Relaxed structures: Cu2InO4

In Cu2InO4, every Cu atom was replaced by Ag or Au. Each began in the structure of Cu2InO4, and the atoms and the lattice relaxed within its symmetry.

Cu2InO4 (I41/a), spin-polarized, relaxed in HSE06:
{"group": "I4_1/a", "origin": 2, "cell": {"a": 5.508, "c": 9.515}, "sites": [["Cu", "8d", 0, 0, 0.5], ["In", "4a", 0, 0.25, 0.125], ["O", "16f", 0.1567, 0.0478, 0.326]]}

Ag2InO4 (I41/a), relaxed in HSE06:
{"group": "I4_1/a", "origin": 2, "cell": {"a": 5.76, "c": 10.14}, "sites": [["Ag", "8d", 0, 0, 0.5], ["In", "4a", 0, 0.25, 0.125], ["O", "16f", 0.1718, 0.0693, 0.326]]}

Au2InO4 (I41/a), unstable to distortion according to a learned potential, relaxed in HSE06:
{"group": "I4_1/a", "origin": 2, "cell": {"a": 5.822, "c": 10.253}, "sites": [["Au", "8d", 0, 0, 0.5], ["In", "4a", 0, 0.25, 0.125], ["O", "16f", 0.178, 0.0669, 0.329]]}

Au2InO4 (I41/a), held on the lattice of Cu2InO4, relaxed in HSE06:
{"group": "I4_1/a", "origin": 2, "cell": {"a": 5.508, "c": 9.515}, "sites": [["Au", "8d", 0, 0, 0.5], ["In", "4a", 0, 0.25, 0.125], ["O", "16f", 0.1615, 0.0818, 0.3178]]}
